Relaxed structures from a DFT study of Rh(PF3)2 adsorbed on Al/Rh-terminated RhAl(110)

They can include metastable forms and reference structures, such as a clean host or a free molecule. Learned potentials proposed many of the starting structures, and made any amorphous part.

A slab (Al32F6P2Rh33), relaxed in rev-vdW-DF2 with the first 32 atoms held:
73
Lattice="10.3569 0 0 -3.4523 9.7646 0 0 0 25" pbc="T T F"
Rh 0.863 1.221 6
Al 3.452 1.221 6
Rh 6.042 1.221 6
Al 8.631 1.221 6
Al 0 3.662 6
Rh 2.589 3.662 6
Al 5.178 3.662 6
Rh 7.768 3.662 6
Rh -0.863 6.103 6
Al 1.726 6.103 6
Rh 4.315 6.103 6
Al 6.905 6.103 6
Al -1.726 8.544 6
Rh 0.863 8.544 6
Al 3.452 8.544 6
Rh 6.042 8.544 6
Al 0 0 8.114
Rh 2.589 0 8.114
Al 5.178 0 8.114
Rh 7.768 0 8.114
Rh -0.863 2.441 8.114
Al 1.726 2.441 8.114
Rh 4.315 2.441 8.114
Al 6.905 2.441 8.114
Al -1.726 4.882 8.114
Rh 0.863 4.882 8.114
Al 3.452 4.882 8.114
Rh 6.042 4.882 8.114
Rh -2.589 7.324 8.114
Al 0 7.324 8.114
Rh 2.589 7.324 8.114
Al 5.179 7.324 8.114
Rh 0.85 1.23 10.193
Al 3.446 1.217 10.237
Rh 6.039 1.218 10.186
Rh 2.589 3.662 10.184
Rh 7.767 3.662 10.194
Rh -0.861 6.105 10.186
Al 1.732 6.106 10.238
Rh 4.328 6.094 10.193
Rh 0.863 8.544 10.178
Al 3.451 8.537 10.237
Rh 6.041 8.544 10.184
Al -1.725 8.551 10.238
Al 8.633 1.224 10.265
Al -0.003 3.658 10.265
Al 5.181 3.665 10.265
Al 6.902 6.099 10.265
Rh 2.583 0.003 12.245
Rh 4.276 2.422 12.247
Rh 0.901 4.901 12.248
Rh 2.594 7.319 12.245
Rh -2.585 7.366 12.248
Rh 4.31 9.722 12.247
Rh -0.859 2.438 12.303
Rh 6.037 4.885 12.303
Al 0.001 0.015 12.425
Al 6.83 2.336 12.386
Al 1.711 2.434 12.426
Al 3.466 4.889 12.425
Al -1.653 4.987 12.387
Al 5.177 7.307 12.426
Al 0.022 7.354 12.44
Al 1.703 9.733 12.44
Rh 7.765 3.66 14.176
F 9.342 1.05 15.496
P 9.2 2.63 15.489
F 0.386 2.997 15.501
F 4.778 4.277 15.495
P 6.315 4.67 15.489
F 6.147 6.248 15.499
F 8.97 2.791 17.047
F 6.544 4.508 17.046

A slab (Al32F6P2Rh33), relaxed in rev-vdW-DF2 with the first 32 atoms held:
73
Lattice="10.3569 0 0 -3.4523 9.7646 0 0 0 25" pbc="T T F"
Rh 0.863 1.221 6
Al 3.452 1.221 6
Rh 6.042 1.221 6
Al 8.631 1.221 6
Al 0 3.662 6
Rh 2.589 3.662 6
Al 5.178 3.662 6
Rh 7.768 3.662 6
Rh -0.863 6.103 6
Al 1.726 6.103 6
Rh 4.315 6.103 6
Al 6.905 6.103 6
Al -1.726 8.544 6
Rh 0.863 8.544 6
Al 3.452 8.544 6
Rh 6.042 8.544 6
Al 0 0 8.114
Rh 2.589 0 8.114
Al 5.178 0 8.114
Rh 7.768 0 8.114
Rh -0.863 2.441 8.114
Al 1.726 2.441 8.114
Rh 4.315 2.441 8.114
Al 6.905 2.441 8.114
Al -1.726 4.882 8.114
Rh 0.863 4.882 8.114
Al 3.452 4.882 8.114
Rh 6.042 4.882 8.114
Rh -2.589 7.324 8.114
Al 0 7.324 8.114
Rh 2.589 7.324 8.114
Al 5.179 7.324 8.114
Al 3.444 1.214 10.23
Rh 6.04 1.222 10.187
Rh 0.817 1.254 10.224
Rh 7.802 3.638 10.242
Rh 2.585 3.666 10.179
Rh -0.865 6.104 10.188
Al 1.728 6.11 10.238
Rh 4.328 6.094 10.188
Rh 0.865 8.543 10.173
Al 3.446 8.54 10.238
Rh 6.036 8.547 10.179
Al -1.723 8.554 10.23
Al 8.621 1.217 10.27
Al 0 3.672 10.27
Al 5.18 3.663 10.251
Al 6.904 6.101 10.251
Rh 2.587 0.002 12.229
Rh 4.277 2.425 12.231
Rh 2.587 7.325 12.242
Rh -2.587 7.366 12.231
Rh 0.883 4.906 12.252
Rh 5.986 4.922 12.276
Rh 4.3 9.738 12.252
Al 1.757 2.446 12.393
Al 6.816 2.375 12.385
Al 3.444 4.901 12.425
Al -1.694 4.988 12.385
Al 5.159 7.325 12.425
Al 6.91 9.734 12.394
Rh -0.831 2.419 12.511
Al 0.02 7.361 12.451
Al 1.697 9.734 12.451
Rh 7.675 3.727 14.175
P -0.563 2.233 14.682
F 0.668 1.355 15.195
P 6.15 4.805 15.284
F 4.613 4.425 15.351
F 5.998 6.382 15.351
F 8.725 1.52 15.626
F -0.232 3.48 15.619
F 6.443 4.597 16.833

A slab (Al32F6P2Rh33), relaxed in rev-vdW-DF2 with the first 32 atoms held:
73
Lattice="10.3569 0 0 -3.4523 9.7646 0 0 0 25" pbc="T T F"
Rh 0.863 1.221 6
Al 3.452 1.221 6
Rh 6.042 1.221 6
Al 8.631 1.221 6
Al 0 3.662 6
Rh 2.589 3.662 6
Al 5.178 3.662 6
Rh 7.768 3.662 6
Rh -0.863 6.103 6
Al 1.726 6.103 6
Rh 4.315 6.103 6
Al 6.905 6.103 6
Al -1.726 8.544 6
Rh 0.863 8.544 6
Al 3.452 8.544 6
Rh 6.042 8.544 6
Al 0 0 8.114
Rh 2.589 0 8.114
Al 5.178 0 8.114
Rh 7.768 0 8.114
Rh -0.863 2.441 8.114
Al 1.726 2.441 8.114
Rh 4.315 2.441 8.114
Al 6.905 2.441 8.114
Al -1.726 4.882 8.114
Rh 0.863 4.882 8.114
Al 3.452 4.882 8.114
Rh 6.042 4.882 8.114
Rh -2.589 7.324 8.114
Al 0 7.324 8.114
Rh 2.589 7.324 8.114
Al 5.179 7.324 8.114
Rh 0.863 1.221 10.184
Al 3.454 1.227 10.237
Rh 6.042 1.221 10.178
Al 8.63 1.214 10.237
Rh 2.576 3.671 10.193
Al 5.172 3.658 10.238
Rh 7.766 3.659 10.186
Rh -0.863 6.103 10.194
Rh 4.315 6.103 10.184
Rh 0.865 8.546 10.186
Al 3.458 8.548 10.238
Rh 6.055 8.535 10.193
Al 0.003 3.665 10.265
Al 1.724 6.099 10.265
Al 6.907 6.106 10.265
Al -1.729 8.541 10.265
Rh 2.594 0.043 12.247
Rh 4.31 2.445 12.245
Rh 9.489 2.399 12.247
Rh 6.003 4.864 12.247
Rh 2.628 7.342 12.247
Rh 4.321 9.761 12.245
Rh 0.868 4.88 12.303
Rh 7.763 7.326 12.303
Al 5.201 0.031 12.44
Al 6.882 2.41 12.44
Al 1.727 2.457 12.426
Al 8.557 4.777 12.386
Al 3.438 4.876 12.425
Al 5.193 7.33 12.425
Al 0.074 7.429 12.387
Al 6.903 9.749 12.425
Rh -0.863 6.103 14.176
F 0.763 3.517 15.497
P 0.587 5.094 15.489
F 2.122 5.495 15.5
F 6.51 6.735 15.498
P -2.308 7.12 15.489
F -2.468 8.698 15.498
F 0.353 5.25 17.047
F -2.078 6.958 17.046

A slab (Al32F6P2Rh33), relaxed in rev-vdW-DF2 with the first 32 atoms held:
73
Lattice="10.3569 0 0 -3.4523 9.7646 0 0 0 25" pbc="T T F"
Rh 0.863 1.221 6
Al 3.452 1.221 6
Rh 6.042 1.221 6
Al 8.631 1.221 6
Al 0 3.662 6
Rh 2.589 3.662 6
Al 5.178 3.662 6
Rh 7.768 3.662 6
Rh -0.863 6.103 6
Al 1.726 6.103 6
Rh 4.315 6.103 6
Al 6.905 6.103 6
Al -1.726 8.544 6
Rh 0.863 8.544 6
Al 3.452 8.544 6
Rh 6.042 8.544 6
Al 0 0 8.114
Rh 2.589 0 8.114
Al 5.178 0 8.114
Rh 7.768 0 8.114
Rh -0.863 2.441 8.114
Al 1.726 2.441 8.114
Rh 4.315 2.441 8.114
Al 6.905 2.441 8.114
Al -1.726 4.882 8.114
Rh 0.863 4.882 8.114
Al 3.452 4.882 8.114
Rh 6.042 4.882 8.114
Rh -2.589 7.324 8.114
Al 0 7.324 8.114
Rh 2.589 7.324 8.114
Al 5.179 7.324 8.114
Rh 0.863 1.221 10.184
Rh 6.042 1.22 10.194
Al 0.006 3.665 10.237
Rh 2.602 3.652 10.193
Rh 7.769 3.664 10.186
Rh -0.863 6.103 10.178
Al 1.725 6.096 10.238
Rh 4.315 6.103 10.184
Al 6.906 6.11 10.238
Al -1.732 8.54 10.237
Rh 0.861 8.541 10.186
Rh 6.029 8.553 10.192
Al 3.455 1.224 10.265
Al 8.629 1.217 10.265
Al 5.176 3.658 10.265
Al 3.455 8.547 10.265
Rh -0.825 2.46 12.247
Rh 0.868 4.878 12.245
Rh 6.046 4.925 12.247
Rh 2.585 7.281 12.247
Rh 7.763 7.327 12.245
Rh -0.901 9.746 12.247
Rh 4.311 2.444 12.303
Rh 4.321 9.761 12.303
Al 1.741 2.447 12.426
Al 6.979 2.546 12.387
Al -1.704 4.914 12.44
Al 3.451 4.866 12.425
Al -0.022 7.292 12.44
Al 5.18 7.339 12.425
Al 1.652 9.66 12.386
Al 6.891 9.758 12.425
Rh 6.044 1.219 14.175
P 7.491 0.2 15.485
F 9.03 0.585 15.495
F 3.064 1.858 15.503
P 4.604 2.239 15.492
F 4.45 3.817 15.5
F 4.199 8.386 15.494
F 7.262 0.36 17.044
F 4.837 2.076 17.049
